Relaxed structures: In0.875Ga0.125As/In0.5Al0.5As on InAs(001)

Each layer is strained to the substrate's lattice, and an alloy is one quasirandom cell.

A superlattice of the two layers (Al12As48Ga3In33), relaxed in r2SCAN:
96
Lattice="8.6069 0 0 0 8.6069 0 0 0 34.8034" pbc="T T T"
In 8.594 4.319 0.728
In 4.316 8.587 0.732
In 8.594 8.586 0.716
Ga 4.317 4.315 0.763
As 6.46 0.003 2.243
As 2.242 4.311 2.153
As 6.365 4.301 2.173
As 2.147 8.602 2.222
In 2.167 2.169 3.727
In 6.441 2.169 3.728
In 2.166 6.439 3.714
In 6.441 6.438 3.716
As 8.596 2.157 5.248
As -0.001 6.447 5.214
As 4.304 6.457 5.238
As 4.316 2.149 5.272
In 4.325 4.322 6.764
In 8.584 4.321 6.757
In 4.323 8.587 6.773
In 8.582 8.585 6.768
As 2.15 4.303 8.231
As 2.158 0 8.258
As 6.456 4.399 8.32
As 6.442 8.502 8.348
In 2.171 2.167 9.753
In 6.44 2.162 9.752
In 2.166 6.439 9.751
Ga 6.436 6.432 9.756
As 8.507 6.456 11.14
As 0.002 2.146 11.227
As 4.397 6.366 11.213
As 4.307 2.239 11.296
Ga 4.326 4.318 12.655
In 8.591 4.323 12.688
In 4.324 8.587 12.696
In 8.588 8.583 12.702
As 2.271 4.318 14.067
As 6.339 4.304 14.1
As 6.453 0.001 14.231
As 2.155 8.599 14.196
In 2.199 2.194 15.668
In 6.414 2.194 15.682
In 2.198 6.418 15.663
In 6.412 6.416 15.675
As 0.004 6.338 17.129
As 8.603 2.269 17.153
As 4.313 2.154 17.28
As 4.301 6.456 17.258
Al 4.316 4.319 18.545
Al 8.593 4.318 18.531
In 8.588 8.594 18.536
Al 4.317 8.594 18.559
As 2.151 4.304 19.794
As 2.258 0.006 19.91
As 6.455 4.395 19.865
As 6.343 8.519 19.982
Al 6.423 6.422 21.33
In 2.192 2.193 21.377
In 6.42 2.19 21.369
In 2.19 6.421 21.367
As 8.491 6.454 22.697
As 0 2.151 22.829
As 4.429 6.341 22.816
As 4.309 2.26 22.949
Al 4.341 4.34 24.287
In 8.565 4.343 24.281
In 4.344 8.567 24.289
In 8.564 8.566 24.282
As 2.258 4.422 25.637
As 2.149 8.5 25.75
As 6.343 4.307 25.761
As 6.456 0.002 25.873
In 2.188 2.189 27.097
Al 6.424 2.185 27.111
Al 2.185 6.427 27.085
Al 6.425 6.428 27.1
As 0.001 6.346 28.336
As 4.305 6.457 28.446
As 8.499 2.257 28.455
As 4.418 2.15 28.565
Al 4.336 4.34 29.796
Al 8.571 4.341 29.788
Al 4.336 8.571 29.815
In 8.566 8.567 29.811
As 2.151 4.309 31.013
As 2.261 0 31.143
As 6.452 4.427 31.144
As 6.334 8.491 31.275
In 2.193 2.199 32.595
In 6.418 2.196 32.607
In 2.19 6.413 32.605
Al 6.419 6.414 32.643
As 0.006 2.154 34.044
As 8.516 6.449 33.971
As 4.394 6.334 34.102
As 4.302 2.266 34.173
